Relaxed structures: Al0.125Ga0.875As0.375Sb0.625/GaAs0.5625Sb0.4375 on InP(110)

Each layer is strained to the substrate's lattice, and an alloy is one quasirandom cell.

Bulk Al0.125Ga0.875As0.375Sb0.625, strained in its (110) plane (2 Al, 6 As, 14 Ga and 10 Sb atoms), relaxed in r2SCAN+rVV10:
32
Lattice="8.3226 0 0 0 11.77 0 0 0 8.4597" pbc="T T T"
Sb 2.044 4.457 1.095
Sb 6.274 4.471 1.096
Ga 8.309 6.076 1.061
Sb 2.057 10.249 1.085
As 6.282 10.238 1.086
Ga 4.272 11.65 1.061
Ga 4.169 5.973 1.181
Ga 8.229 11.748 1.159
Sb 4.189 1.419 3.169
As 8.281 1.404 3.169
Ga 1.961 2.845 3.17
Ga 6.35 2.896 3.165
As 4.19 7.41 3.173
As 8.301 7.404 3.17
Ga 2.079 8.694 3.171
Ga 6.255 8.828 3.165
Sb 6.273 4.46 5.249
Ga 4.172 5.972 5.169
Al 8.213 11.745 5.174
Sb 2.045 4.454 5.253
Ga 8.306 6.073 5.284
Sb 2.054 10.249 5.256
As 6.288 10.218 5.258
Al 4.289 11.631 5.284
Sb 4.199 1.42 7.406
Sb 8.288 1.42 7.407
Ga 2.08 2.955 7.408
Ga 6.244 3.016 7.41
Sb 4.177 7.386 7.406
As 8.284 7.404 7.404
Ga 1.966 8.782 7.4
Ga 6.335 8.913 7.41

A superlattice of the two layers (4 Al, 30 As, 60 Ga and 34 Sb atoms), relaxed in r2SCAN:
128
Lattice="8.3226 0 0 0 11.77 0 0 0 33.4328" pbc="T T T"
Ga 4.246 0.026 0.953
Sb 2.082 4.405 1.119
Sb 6.241 4.418 1.112
Sb 2.086 10.312 1.103
As 6.232 10.32 1.15
Ga 0 5.969 1.21
Ga 8.234 11.768 1.168
Ga 4.164 5.968 1.25
Sb 4.194 1.419 3.174
As 8.277 1.404 3.199
Ga 1.968 2.824 3.203
Ga 6.344 2.896 3.212
As 4.193 7.426 3.215
As 8.296 7.423 3.216
Ga 2.087 8.717 3.183
Ga 6.241 8.868 3.205
Ga 4.17 5.98 5.202
Al 8.213 11.751 5.204
Sb 2.04 4.467 5.267
Sb 6.281 4.48 5.284
Ga 8.311 6.101 5.328
Sb 2.048 10.248 5.293
As 6.292 10.224 5.302
Al 4.287 11.622 5.288
Sb 4.199 1.432 7.409
Sb 8.287 1.437 7.427
Ga 2.08 2.97 7.427
Ga 6.243 3.033 7.447
Sb 4.178 7.387 7.436
Ga 1.97 8.787 7.447
Ga 6.335 8.912 7.439
As 8.288 7.41 7.451
As 6.28 10.256 9.546
Ga 4.274 11.675 9.541
Sb 2.047 4.452 9.59
Sb 6.274 4.469 9.613
Ga 8.313 6.073 9.557
Sb 2.061 10.268 9.588
Ga 8.228 11.76 9.632
Ga 4.168 5.973 9.662
As 8.278 1.403 11.649
As 4.193 7.425 11.636
As 8.299 7.422 11.646
Ga 6.254 8.849 11.608
Sb 4.195 1.414 11.676
Ga 1.963 2.83 11.665
Ga 6.352 2.903 11.699
Ga 2.081 8.713 11.682
Ga 4.165 5.969 13.607
Sb 2.049 4.458 13.726
Ga 0.003 6.078 13.739
As 6.289 10.23 13.687
Al 8.221 11.763 13.66
Sb 6.277 4.464 13.797
Sb 2.053 10.249 13.799
Al 4.284 11.649 13.817
Ga 6.345 8.823 15.739
Sb 4.161 7.347 15.845
Sb 0 1.472 15.875
Sb 4.162 1.468 15.944
Ga 2.08 3.051 15.944
As 0.004 7.354 15.877
Ga 6.244 3.045 16.01
Ga 1.983 8.823 15.99
Ga 8.32 5.87 17.913
Sb 6.258 10.258 17.936
As 2.066 4.442 17.974
As 6.258 4.445 17.995
Ga 4.165 5.793 17.981
As 2.059 10.255 17.997
Ga 0.1 11.747 18.041
Ga 4.059 11.712 18.082
As 0.035 1.525 19.941
Ga 6.246 2.85 19.879
As 0.035 7.287 19.945
As 4.121 7.284 19.939
Ga 2.084 8.724 19.917
As 4.129 1.519 19.982
Ga 2.079 2.958 19.973
Ga 6.233 8.606 19.965
Ga 8.321 0.094 21.928
Ga 0.109 5.826 21.938
Ga 4.053 5.863 21.935
As 2.101 4.372 22.013
Sb 6.223 4.376 22.013
Sb 2.102 10.335 22.009
Sb 6.215 10.325 21.974
Ga 4.156 0.195 22.063
Sb 0.015 1.5 24.147
Ga 2.151 3.039 24.129
Sb 0.036 7.306 24.123
Sb 4.127 7.312 24.136
Ga 6.245 8.828 24.109
As 4.121 1.524 24.173
Ga 6.144 2.949 24.223
Ga 2.079 8.933 24.218
Ga 4.063 0.058 26.208
As 2.093 4.392 26.215
As 6.225 4.385 26.213
As 2.1 10.312 26.23
Ga 0.001 5.759 26.26
Ga 4.158 5.777 26.281
Sb 6.231 10.298 26.261
Ga 0.107 11.749 26.293
Ga 6.24 2.84 28.112
Ga 2.095 8.726 28.129
As 0.033 1.523 28.206
As 4.13 1.53 28.192
Ga 2.085 2.952 28.224
As 0.036 7.276 28.223
As 4.123 7.281 28.228
Ga 6.228 8.612 28.287
Ga 8.317 0.08 30.186
Ga 4.166 0.161 30.242
Sb 6.228 4.387 30.221
Ga 0.097 5.845 30.246
Ga 4.068 5.873 30.241
Sb 2.1 10.33 30.212
As 2.1 4.383 30.265
Sb 6.223 10.31 30.312
As 4.159 1.483 32.348
Ga 2.165 2.978 32.324
Sb 8.318 1.474 32.411
Ga 6.146 2.929 32.383
Sb 4.161 7.353 32.443
Sb 8.322 7.356 32.417
Ga 2.075 8.887 32.377
Ga 6.247 8.935 32.542
